Relaxed structures: Fddd TiGe2(001) on R-3m Bi2Se3(0001)

3 cells of TiGe2(001) on 4 of Bi2Se3(0001), with [310] along [1-210]; the film is strained by −3.4% and −4.5% in the plane and +2.7% along its normal. The learned potential PET-MAD placed the film on the substrate, for up to three pairs of terminations. DFT then relaxed up to 6 Å on each side of the interface, with the rest of the substrate held and the rest of the film rigid, and the same atoms of each slab alone.

The strained slab of Fddd TiGe2(001) alone (36 Ge and 18 Ti atoms), relaxed in r2SCAN+rVV10:
54
Lattice="8.2951 0 0 -4.1476 7.1838 0 0 0 25.6" pbc="T T F"
Ge 0.847 0.833 7.058
Ge 6.047 1.506 7.058
Ge 1.842 3.438 7.327
Ge 4.681 3.621 7.331
Ge -1.929 5.909 7.316
Ge 0.9 6.129 7.3
Ti 3.435 1.184 7.48
Ti -0.741 3.572 7.461
Ti 3.475 5.95 7.457
Ge 6.883 0.02 9.579
Ge 0.012 2.336 9.586
Ge 2.733 2.41 9.604
Ti 5.523 2.4 9.609
Ge -1.398 4.793 9.648
Ge 4.153 4.753 9.648
Ti -2.771 7.147 9.604
Ge 0.013 7.138 9.598
Ti 1.374 4.776 9.669
Ge -1.368 2.382 11.845
Ge 4.12 7.157 11.845
Ge 2.758 0.005 11.858
Ti 1.376 2.381 11.854
Ge 4.14 2.353 11.861
Ge -0.016 4.757 11.877
Ge 2.767 4.785 11.876
Ti 5.522 4.77 11.885
Ti 1.374 7.161 11.851
Ge 2.047 1.165 14.091
Ge 4.853 1.191 14.092
Ti 7.596 1.179 14.087
Ge 0.706 3.585 14.092
Ti 3.449 3.573 14.087
Ge 6.194 3.56 14.091
Ge -3.442 5.98 14.092
Ti -0.699 5.968 14.087
Ge 2.047 5.954 14.091
Ge 6.234 1.15 16.334
Ge 0.669 1.212 16.333
Ti 3.45 1.181 16.265
Ge 2.086 3.544 16.334
Ti -0.697 3.576 16.265
Ge 4.816 3.607 16.333
Ge -2.061 5.939 16.334
Ge 0.669 6.001 16.333
Ti 3.45 5.971 16.265
Ti 5.526 2.377 18.469
Ti 1.378 4.772 18.469
Ti -2.769 7.166 18.469
Ge 4.08 0.03 18.611
Ge 2.824 2.338 18.614
Ge -0.067 2.425 18.611
Ge -1.323 4.732 18.614
Ge 4.08 4.819 18.611
Ge 2.825 7.127 18.614
